Relaxed point defects in HgY2O4 (P-3m1)

Each is one defect in a periodic cell, named by the atoms that it adds and removes. Nearby atoms may have rearranged, and its site needn't be the most stable one. Unless it was free, the lattice is the bulk crystal's, which may come from another functional.

Ca in place of one Y atom (CaHg7O28Y13, charge +1), loosely relaxed in r2SCAN:
49
Lattice="1.8406 9.5642 0 -7.3625 6.3761 0 -1.8406 3.1881 9.4512" pbc="T T T"
O -6.002 7.721 0.44
O -3.713 4.273 0.821
O -0.036 4.279 0.837
O -1.851 7.456 0.839
O -3.672 10.634 0.794
O -5.521 13.802 0.807
O -0.036 10.639 0.861
Y -5.579 5.292 1.442
Y -1.86 5.331 1.441
Y -3.681 8.557 1.42
Y -5.546 11.67 1.449
Y 0.004 8.522 1.475
Y -1.855 11.712 1.461
Ca -0.176 2.226 1.851
O -0.025 6.397 2.732
O -3.911 6.521 2.722
O -5.438 9.562 2.696
O -1.91 9.558 2.74
O -3.725 12.804 2.725
O -2.054 3.329 2.824
O -5.481 15.872 2.757
Hg -3.695 6.384 4.724
Hg -0.024 6.395 4.708
Hg -5.393 9.527 4.663
Hg -1.849 9.539 4.731
Hg -3.677 12.774 4.716
Hg -5.478 15.884 4.739
Hg -1.97 3.268 4.791
O -5.409 9.495 6.645
O -3.465 6.245 6.726
O -1.788 9.52 6.721
O -7.378 12.704 6.698
O -3.623 12.736 6.71
O -5.482 15.934 6.72
O -1.823 3.226 6.766
Y -7.2 10.539 7.701
Y -5.488 7.413 7.997
Y -1.781 7.444 8.049
Y -3.632 10.605 7.987
Y -5.492 13.798 7.965
Y -7.325 16.994 7.982
Y -1.814 13.766 8.077
O -7.313 8.533 8.601
O -3.657 8.483 8.594
O -5.515 11.636 8.589
O -1.814 11.667 8.623
O -7.331 14.865 8.6
O -3.654 14.868 8.592
O -1.475 5.111 8.889

Ca in place of one Y atom (CaHg7O28Y13, charge +3), loosely relaxed in r2SCAN:
49
Lattice="1.8406 9.5642 0 -7.3625 6.3761 0 -1.8406 3.1881 9.4512" pbc="T T T"
O -5.976 7.696 0.412
O -3.71 4.262 0.815
O -0.038 4.255 0.81
O -1.84 7.458 0.846
O -3.676 10.641 0.799
O -0.047 10.642 0.831
O -5.518 13.795 0.806
Y -5.564 5.256 1.487
Y -1.866 5.33 1.463
Y 0.009 8.513 1.484
Y -3.652 8.558 1.455
Y -5.548 11.663 1.466
Y -1.858 11.712 1.498
Ca -0.177 2.217 1.867
O -0.029 6.363 2.724
O -3.885 6.496 2.715
O -5.424 9.542 2.679
O -1.904 9.569 2.742
O -3.73 12.785 2.732
O -5.496 15.834 2.748
O -2.047 3.305 2.825
Hg -5.396 9.517 4.648
Hg -3.69 6.382 4.726
Hg -0.031 6.379 4.706
Hg -1.841 9.538 4.733
Hg -3.667 12.778 4.725
Hg -5.488 15.904 4.73
Hg -1.97 3.288 4.794
O -5.405 9.508 6.635
O -3.5 6.266 6.74
O -1.781 9.539 6.725
O -7.384 12.729 6.701
O -3.618 12.743 6.719
O -5.474 15.962 6.715
O -1.835 3.269 6.775
Y -7.187 10.55 7.649
Y -5.485 7.409 7.977
Y -1.803 7.483 8.001
Y -3.646 10.613 7.976
Y -5.509 13.794 7.957
Y -1.846 13.759 8.028
Y -7.315 17.018 7.97
O -3.666 8.495 8.609
O -7.304 8.56 8.606
O -5.524 11.638 8.604
O -1.814 11.664 8.626
O -7.337 14.882 8.599
O -3.672 14.856 8.592
O -1.447 5.096 8.976

Ca in place of one Y atom (CaHg7O28Y13, atomic moments summing to 0.9 μB), loosely relaxed in r2SCAN:
49
Lattice="1.8406 9.5642 0 -7.3625 6.3761 0 -1.8406 3.1881 9.4512" pbc="T T T"
O -0.005 4.209 0.789
O -3.688 4.253 0.815
O -1.844 7.432 0.836
O -5.547 7.455 0.8
O -3.674 10.63 0.809
O 0.023 10.637 0.798
O -5.53 13.795 0.811
Y -5.541 5.318 1.439
Y -1.841 5.294 1.438
Y -3.695 8.509 1.441
Y 0.007 8.507 1.441
Y -5.525 11.664 1.436
Y -1.826 11.693 1.439
Ca -7.366 8.493 1.718
O -0.006 6.335 2.725
O -3.709 6.395 2.728
O -1.82 9.573 2.719
O -3.684 12.749 2.716
O -1.951 3.253 2.792
O -5.416 9.627 2.778
O -5.529 15.806 2.77
Hg -0.023 6.333 4.709
Hg -3.673 6.366 4.711
Hg -5.465 9.593 4.748
Hg -1.828 9.573 4.7
Hg -3.683 12.748 4.697
Hg -5.526 15.869 4.741
Hg -1.899 3.254 4.766
O -3.634 6.341 6.701
O -5.518 9.547 6.729
O -1.837 9.578 6.688
O -7.401 12.717 6.699
O -3.691 12.742 6.687
O -5.521 15.943 6.719
O -1.836 3.241 6.75
Y -5.52 7.425 7.987
Y -1.842 7.494 7.976
Y -7.307 10.592 7.994
Y -3.682 10.622 7.991
Y -5.53 13.815 7.981
Y -1.888 13.781 7.998
Y -7.353 17.01 7.987
O -1.833 5.317 8.528
O -7.356 8.489 8.6
O -3.684 8.503 8.591
O -5.509 11.694 8.595
O -1.847 11.673 8.595
O -7.363 14.88 8.582
O -3.69 14.87 8.588

Ca in place of one Y atom (CaHg7O28Y13, charge +2, atomic moments summing to 0.9 μB), loosely relaxed in r2SCAN:
49
Lattice="1.8406 9.5642 0 -7.3625 6.3761 0 -1.8406 3.1881 9.4512" pbc="T T T"
O -6.231 7.673 0.277
O -0.037 4.178 0.767
O -3.698 4.253 0.829
O -1.811 7.447 0.844
O -3.666 10.621 0.803
O -0.018 10.644 0.846
O -5.494 13.783 0.82
Y -1.84 5.31 1.428
Y -5.548 11.631 1.428
Y -5.548 5.196 1.537
Y 0.042 8.516 1.471
Y -3.584 8.557 1.478
Y -1.847 11.693 1.466
Ca -0.224 2.208 1.957
O -5.451 9.466 2.637
O 0.002 6.329 2.701
O -3.884 6.501 2.702
O -1.852 9.559 2.752
O -3.715 12.734 2.755
O -5.446 15.87 2.775
O -2.077 3.338 2.862
Hg -5.384 9.476 4.613
Hg -3.678 6.381 4.712
Hg -0.002 6.376 4.679
Hg -1.821 9.562 4.741
Hg -3.687 12.74 4.746
Hg -1.988 3.302 4.832
Hg -5.47 15.926 4.763
O -5.39 9.501 6.602
O -3.478 6.261 6.718
O -1.781 9.583 6.729
O -7.362 12.741 6.676
O -3.671 12.733 6.74
O -5.494 16.01 6.747
O -1.817 3.272 6.812
Y -7.143 10.563 7.585
Y -5.492 7.427 8.014
Y -1.806 7.518 7.953
Y -3.635 10.628 7.999
Y -5.514 13.81 7.986
Y -7.306 17.04 8.018
Y -1.878 13.78 8.054
O -3.663 8.507 8.585
O -5.569 11.609 8.649
O -1.81 11.683 8.631
O -7.347 14.882 8.594
O -3.679 14.88 8.59
O -7.286 8.656 8.682
O -1.533 5.161 8.854
